Relaxed structures: Fm-3m NaF(100) on I4/mmm SrO2(001)

5 cells of NaF(100) on 4 of SrO2(001), with [031] along [100]; the film is strained by −1.7% and −1.7% in the plane and +0.8% along its normal. The learned potential PET-MAD placed the film on the substrate, for up to three pairs of terminations. DFT then relaxed up to 6 Å on each side of the interface, with the rest of the substrate held and the rest of the film rigid, and the same atoms of each slab alone.

The interface (40 F, 40 Na, 48 O and 24 Sr atoms), relaxed in r2SCAN+rVV10:
152
Lattice="7.0633 0 0 0 7.0633 0 0 0 50.4" pbc="T T F"
O 3.528 3.525 6.825
O 7.059 3.525 6.825
O 3.528 7.056 6.825
O 7.059 7.056 6.825
Sr 1.762 1.759 7.623
Sr 5.294 1.759 7.623
Sr 1.762 5.291 7.623
Sr 5.294 5.291 7.623
O 3.528 3.525 8.333
O 7.06 3.525 8.333
O 3.528 7.057 8.333
O 7.06 7.057 8.333
O 1.756 1.771 10.177
O 5.288 1.771 10.177
O 1.756 5.303 10.177
O 5.288 5.303 10.177
Sr 3.527 0.001 10.928
Sr 7.059 0.001 10.928
Sr 3.527 3.532 10.928
Sr 7.059 3.532 10.928
O 1.766 1.766 11.668
O 5.298 1.766 11.668
O 1.766 5.298 11.668
O 5.298 5.298 11.668
O 0 0 13.49
O 3.532 0 13.49
O 0 3.532 13.49
O 3.532 3.532 13.49
Sr 1.766 1.766 14.239
Sr 5.298 1.766 14.239
Sr 1.766 5.298 14.239
Sr 5.298 5.298 14.239
O 0 0 14.988
O 3.532 0 14.988
O 0 3.532 14.988
O 3.532 3.532 14.988
O 1.766 1.766 16.81
O 5.298 1.766 16.81
O 1.766 5.298 16.81
O 5.298 5.298 16.81
Sr 0 0 17.559
Sr 3.532 0 17.559
Sr 0 3.532 17.559
Sr 3.532 3.532 17.559
O 1.766 1.766 18.308
O 5.298 1.766 18.308
O 1.766 5.298 18.308
O 5.298 5.298 18.308
O 0 0 20.131
O 3.532 0 20.131
O 0 3.532 20.131
O 3.532 3.532 20.131
Sr 1.775 1.774 20.88
Sr 5.288 1.772 20.879
Sr 1.777 5.288 20.881
Sr 5.29 5.285 20.88
O 0.002 3.528 21.616
O 3.534 3.529 21.623
O 0.002 7.06 21.613
O 3.534 7.061 21.616
O 1.829 1.748 23.462
O 5.314 1.829 23.463
O 1.748 5.234 23.462
O 5.234 5.314 23.463
Sr 0 0 24.078
Sr 7.061 3.531 24.128
Sr 3.532 7.062 24.129
Sr 3.528 3.529 24.355
O 5.306 1.709 24.96
O 1.709 1.755 24.959
O 5.351 5.303 24.961
O 1.758 5.351 24.96
F 3.509 3.51 26.985
Na 2.749 1.409 27.374
Na 5.606 2.749 27.371
Na 1.41 4.259 27.38
Na 4.26 5.605 27.379
F 4.883 0.648 27.489
F 0.649 2.123 27.493
F 6.364 4.882 27.495
F 2.123 6.363 27.5
Na 7.034 7.034 27.54
Na 4.898 0.662 29.743
F 2.792 1.418 29.726
Na 0.661 2.107 29.744
F 5.59 2.791 29.725
F 1.419 4.215 29.727
Na 6.347 4.898 29.745
F 4.216 5.59 29.727
Na 2.108 6.347 29.747
Na 3.505 3.504 29.768
F 7.034 7.035 29.786
F 4.909 0.675 32.049
Na 2.792 1.387 32.046
F 0.675 2.096 32.049
Na 5.619 2.791 32.046
Na 1.388 4.213 32.046
F 6.332 4.909 32.049
Na 4.215 5.619 32.046
F 2.097 6.331 32.05
F 3.504 3.503 32.056
Na 7.035 7.034 32.056
Na 4.916 0.677 34.354
F 2.797 1.383 34.354
Na 0.678 2.089 34.354
F 5.622 2.796 34.354
Na 3.503 3.502 34.354
F 1.384 4.208 34.354
Na 6.329 4.915 34.354
F 4.21 5.621 34.354
Na 2.091 6.327 34.354
F 7.035 7.034 34.354
F 4.916 0.677 36.646
Na 2.797 1.383 36.646
F 0.678 2.089 36.646
Na 5.622 2.796 36.646
F 3.503 3.502 36.646
Na 1.384 4.208 36.646
F 6.329 4.915 36.646
Na 4.21 5.621 36.646
F 2.091 6.327 36.646
Na 7.035 7.034 36.646
Na 4.916 0.677 38.937
F 2.797 1.383 38.937
Na 0.678 2.089 38.937
F 5.622 2.796 38.937
Na 3.503 3.502 38.937
F 1.384 4.208 38.937
Na 6.329 4.915 38.937
F 4.21 5.621 38.937
Na 2.091 6.327 38.937
F 7.035 7.034 38.937
F 4.923 0.681 41.237
Na 2.803 1.387 41.245
F 0.685 2.094 41.237
Na 5.628 2.799 41.245
F 3.51 3.506 41.237
Na 1.39 4.212 41.245
F 6.335 4.919 41.237
Na 4.215 5.625 41.245
F 2.098 6.332 41.237
Na 7.041 7.037 41.245
Na 4.917 0.675 43.531
Na 0.679 2.088 43.531
Na 3.504 3.501 43.531
Na 6.329 4.913 43.531
Na 2.091 6.326 43.531
F 2.798 1.383 43.57
F 5.623 2.796 43.57
F 1.385 4.208 43.57
F 4.211 5.621 43.57
F 7.036 7.034 43.57

The strained slab of Fm-3m NaF(100) alone (40 F and 40 Na atoms), relaxed in r2SCAN+rVV10:
80
Lattice="7.0633 0 0 0 7.0633 0 0 0 30.24" pbc="T T F"
F 4.915 0.673 7.059
Na 2.797 1.379 7.075
F 0.677 2.085 7.059
Na 5.621 2.792 7.075
F 3.502 3.498 7.059
Na 1.384 4.203 7.075
F 6.327 4.91 7.059
Na 4.207 5.616 7.075
F 2.09 6.323 7.059
Na 7.034 7.029 7.077
Na 4.913 0.673 9.369
F 2.795 1.379 9.374
Na 0.676 2.086 9.369
F 5.62 2.792 9.374
Na 3.501 3.498 9.372
F 1.382 4.205 9.374
Na 6.326 4.91 9.37
F 4.208 5.617 9.374
Na 2.089 6.323 9.369
F 7.033 7.03 9.373
F 4.914 0.674 11.678
Na 2.795 1.379 11.678
F 0.676 2.086 11.678
Na 5.62 2.792 11.678
F 3.501 3.499 11.677
Na 1.382 4.205 11.677
F 6.326 4.911 11.678
Na 4.207 5.618 11.678
F 2.088 6.324 11.678
Na 7.032 7.03 11.678
Na 4.914 0.674 13.981
F 2.795 1.38 13.981
Na 0.676 2.086 13.981
F 5.62 2.793 13.981
Na 3.501 3.499 13.981
F 1.382 4.205 13.981
Na 6.327 4.912 13.981
F 4.208 5.618 13.981
Na 2.089 6.324 13.981
F 7.033 7.031 13.981
F 4.914 0.674 16.273
Na 2.795 1.38 16.273
F 0.676 2.086 16.273
Na 5.62 2.793 16.273
F 3.501 3.499 16.273
Na 1.382 4.205 16.273
F 6.327 4.912 16.273
Na 4.208 5.618 16.273
F 2.089 6.324 16.273
Na 7.033 7.031 16.273
Na 4.914 0.674 18.564
F 2.795 1.38 18.564
Na 0.676 2.086 18.564
F 5.62 2.793 18.564
Na 3.501 3.499 18.564
F 1.382 4.205 18.564
Na 6.327 4.912 18.564
F 4.208 5.618 18.564
Na 2.089 6.324 18.564
F 7.033 7.031 18.564
F 4.921 0.678 20.864
Na 2.801 1.384 20.872
F 0.683 2.091 20.864
Na 5.626 2.796 20.872
F 3.508 3.503 20.864
Na 1.388 4.209 20.872
F 6.333 4.916 20.864
Na 4.214 5.622 20.872
F 2.096 6.329 20.864
Na 7.039 7.034 20.872
Na 4.915 0.672 23.157
F 2.796 1.38 23.197
Na 0.677 2.085 23.157
F 5.622 2.792 23.197
Na 3.502 3.498 23.157
F 1.384 4.205 23.197
Na 6.327 4.91 23.157
F 4.209 5.618 23.197
Na 2.089 6.323 23.157
F 7.034 7.031 23.197
